Relaxed crystal structures

K2Te3 (Pnma), relaxed in r2SCAN+rVV10:
{"group": "Pnma", "cell": {"a": 15.984, "b": 10.078, "c": 4.567}, "sites": [["K", "8d", 0.1232, 0.9704, 0.2198], ["Te", "4c", -0.017, 0.25, 0.3036], ["Te", "4c", 0.2609, 0.25, 0.2909], ["Te", "4c", 0.1233, 0.25, 0.688]]}

K2Te5 (C2/m), relaxed in r2SCAN+rVV10:
{"group": "C2/m", "cell": {"a": 11.133, "b": 8.912, "c": 5.76, "beta": 116.24}, "sites": [["K", "4i", 0.3148, 0, 0.646], ["Te", "2a", 0, 0, 0], ["Te", "8j", 0.0955, 0.2481, 0.7602]]}

K2Te5 (Cmcm), relaxed in r2SCAN+rVV10:
{"group": "Cmcm", "cell": {"a": 8.917, "b": 11.959, "c": 9.638}, "sites": [["K", "4c", 0, 0.4418, 0.25], ["K", "4c", 0, 0.8012, 0.25], ["Te", "4c", 0, 0.1213, 0.25], ["Te", "16h", 0.2462, 0.1141, 0.0334]]}

K2Te3 (Cmc21), relaxed in r2SCAN+rVV10:
{"group": "Cmc2_1", "cell": {"a": 8.408, "b": 10.917, "c": 8.043}, "sites": [["K", "4a", 0, 0.9038, 0.171], ["K", "4a", 0, 0.5885, 0.3831], ["Te", "4a", 0, 0.221, 0.2479], ["Te", "8b", 0.2522, 0.1552, 0.0321]]}

K5Te3 (I4/m), relaxed in r2SCAN+rVV10:
{"group": "I4/m", "cell": {"a": 13.623, "c": 6.376}, "sites": [["K", "8h", 0.0907, 0.225, 0], ["K", "8h", 0.412, 0.7192, 0], ["K", "4d", 0, 0.5, 0.25], ["Te", "8h", 0.1561, 0.6558, 0], ["Te", "4e", 0, 0, 0.2207]]}

K2Te5 (Cmce), relaxed in r2SCAN+rVV10:
{"group": "Cmce", "cell": {"a": 8.911, "b": 10.614, "c": 10.901}, "sites": [["K", "8f", 0, 0.8968, 0.3132], ["Te", "4a", 0, 0, 0], ["Te", "16g", 0.2533, 0.1515, 0.1214]]}

K2Te7 (R-3), relaxed in r2SCAN+rVV10:
{"group": "R-3", "cell": {"a": 8.989, "c": 13.476}, "sites": [["K", "6c", 0, 0, 0.274], ["Te", "3a", 0, 0, 0], ["Te", "18f", 0.0535, 0.3112, 0.5469]]}

KTe4 (R-3), relaxed in r2SCAN+rVV10:
{"group": "R-3", "cell": {"a": 9.234, "c": 16.06}, "sites": [["K", "6c", 0, 0, 0.3135], ["Te", "6c", 0, 0, 0.0836], ["Te", "18f", 1.0305, 0.3064, 0.533]]}

K2Te7 (R-3c), relaxed in r2SCAN+rVV10:
{"group": "R-3c", "cell": {"a": 9.105, "c": 27.691}, "sites": [["K", "12c", 0, 0, 0.1131], ["Te", "6a", 0, 0, 0.25], ["Te", "36f", 0.3131, 0.2427, 0.0228]]}

K2Te7 (P-1), no spin, relaxed in r2SCAN+rVV10:
{"group": "P-1", "cell": {"a": 6.911, "b": 6.932, "c": 13.717, "alpha": 82.5, "beta": 82.3, "gamma": 81.12}, "sites": [["K", "2i", 0.1976, 0.2331, 0.1133], ["K", "2i", 0.2395, 0.234, 0.6146], ["Te", "2i", 0.0993, 0.7425, 0.6526], ["Te", "2i", 0.1024, 0.7435, 0.1559], ["Te", "2i", 0.2411, 0.7037, 0.4562], ["Te", "2i", 0.2873, 0.0917, 0.8734], ["Te", "2i", 0.3007, 0.6883, 0.9379], ["Te", "2i", 0.3119, 0.099, 0.3661], ["Te", "2i", 0.4977, 0.4635, 0.2522]]}
